Relaxed crystal structures

VMnAs2 (Pmc21), relaxed in r2SCAN:
{"group": "Pmc2_1", "cell": {"a": 3.576, "b": 6.309, "c": 5.855}, "sites": [["V", "2a", 0, 0.0253, 0], ["Mn", "2b", 0.5, 0.4704, 0.0067], ["As", "2a", 0, 0.3305, 0.2806], ["As", "2b", 0.5, 0.1673, 0.7278]]}

VMnB2 (Pmc21), relaxed in r2SCAN:
{"group": "Pmc2_1", "cell": {"a": 2.953, "b": 4.231, "c": 5.641}, "sites": [["Mn", "2a", 0, 0.8669, 0.175], ["V", "2b", 0.5, 0.624, 0.8241], ["B", "2a", 0, 0.3513, 0.0333], ["B", "2b", 0.5, 0.1336, 0.9667]]}

VMnRu2 (Fm-3m), relaxed in r2SCAN:
{"group": "Fm-3m", "cell": {"a": 5.989}, "sites": [["Mn", "4a", 0, 0, 0], ["V", "4b", 0.5, 0.5, 0.5], ["Ru", "8c", 0.25, 0.25, 0.25]]}

VFe2Rh (F-43m), relaxed in r2SCAN:
{"group": "F-43m", "cell": {"a": 5.893}, "sites": [["V", "4a", 0, 0, 0], ["Fe", "4b", 0.5, 0.5, 0.5], ["Fe", "4c", 0.25, 0.25, 0.25], ["Rh", "4d", 0.75, 0.75, 0.75]]}

VFeRu2 (Fm-3m), relaxed in r2SCAN:
{"group": "Fm-3m", "cell": {"a": 5.964}, "sites": [["Fe", "4a", 0, 0, 0], ["V", "4b", 0.5, 0.5, 0.5], ["Ru", "8c", 0.25, 0.25, 0.25]]}

Rh2VGe (Fm-3m), relaxed in r2SCAN:
{"group": "Fm-3m", "cell": {"a": 6.064}, "sites": [["Ge", "4a", 0, 0, 0], ["V", "4b", 0.5, 0.5, 0.5], ["Rh", "8c", 0.25, 0.25, 0.25]]}

VMnB2 (C2/c), relaxed in r2SCAN:
{"group": "C2/c", "cell": {"a": 5.868, "b": 6, "c": 7.906, "beta": 90.43}, "sites": [["Mn", "8f", 0.1251, 0.1232, 0.1037], ["V", "8f", 0.1237, 0.625, 0.1016], ["B", "8f", 0.8749, 0.8758, 0.1845], ["B", "8f", 0.8734, 0.3743, 0.1882]]}

VMnB2 (Cc), relaxed in r2SCAN:
{"group": "Cc", "cell": {"a": 5.883, "b": 8.471, "c": 5.599, "beta": 89.86}, "sites": [["Mn", "4a", 0.125, 0.9341, 0.175], ["Mn", "4a", 0.3763, 0.187, 0.3258], ["V", "4a", 0.6245, 0.9354, 0.1769], ["V", "4a", 0.8758, 0.1851, 0.3301], ["B", "4a", 0.1253, 0.1788, 0.0365], ["B", "4a", 0.626, 0.1797, 0.0367], ["B", "4a", 0.378, 0.4295, 0.4669], ["B", "4a", 0.8734, 0.4309, 0.4713]]}

VMnOs2 (Fm-3m), relaxed in r2SCAN:
{"group": "Fm-3m", "cell": {"a": 6.01}, "sites": [["Mn", "4a", 0, 0, 0], ["V", "4b", 0.5, 0.5, 0.5], ["Os", "8c", 0.25, 0.25, 0.25]]}

VRe2Mn (Fm-3m), relaxed in r2SCAN:
{"group": "Fm-3m", "cell": {"a": 6.031}, "sites": [["Mn", "4a", 0, 0, 0], ["V", "4b", 0.5, 0.5, 0.5], ["Re", "8c", 0.25, 0.25, 0.25]]}

VFe2Ru (F-43m), relaxed in r2SCAN:
{"group": "F-43m", "cell": {"a": 5.872}, "sites": [["V", "4a", 0, 0, 0], ["Fe", "4b", 0.5, 0.5, 0.5], ["Fe", "4c", 0.25, 0.25, 0.25], ["Ru", "4d", 0.75, 0.75, 0.75]]}

VFe2Os (F-43m), relaxed in r2SCAN:
{"group": "F-43m", "cell": {"a": 5.891}, "sites": [["V", "4a", 0, 0, 0], ["Fe", "4b", 0.5, 0.5, 0.5], ["Fe", "4c", 0.25, 0.25, 0.25], ["Os", "4d", 0.75, 0.75, 0.75]]}

VReFe2 (F-43m), relaxed in r2SCAN:
{"group": "F-43m", "cell": {"a": 5.892}, "sites": [["V", "4a", 0, 0, 0], ["Fe", "4b", 0.5, 0.5, 0.5], ["Fe", "4c", 0.25, 0.25, 0.25], ["Re", "4d", 0.75, 0.75, 0.75]]}

VFe2Ru (P4mm), relaxed in r2SCAN:
{"group": "P4mm", "cell": {"a": 2.958, "c": 5.781}, "sites": [["V", "1a", 0, 0, 0], ["Ru", "1b", 0.5, 0.5, 0.2463], ["Fe", "1a", 0, 0, 0.5177], ["Fe", "1b", 0.5, 0.5, 0.7517]]}

VFe2Ru (P4mm), relaxed in r2SCAN:
{"group": "P4mm", "cell": {"a": 2.955, "c": 11.567}, "sites": [["V", "1a", 0, 0, 0], ["Ru", "1b", 0.5, 0.5, 0.1346], ["V", "1a", 0, 0, 0.2689], ["Ru", "1b", 0.5, 0.5, 0.3885], ["Fe", "1a", 0, 0, 0.526], ["Fe", "1b", 0.5, 0.5, 0.6435], ["Fe", "1a", 0, 0, 0.7624], ["Fe", "1b", 0.5, 0.5, 0.8833]]}
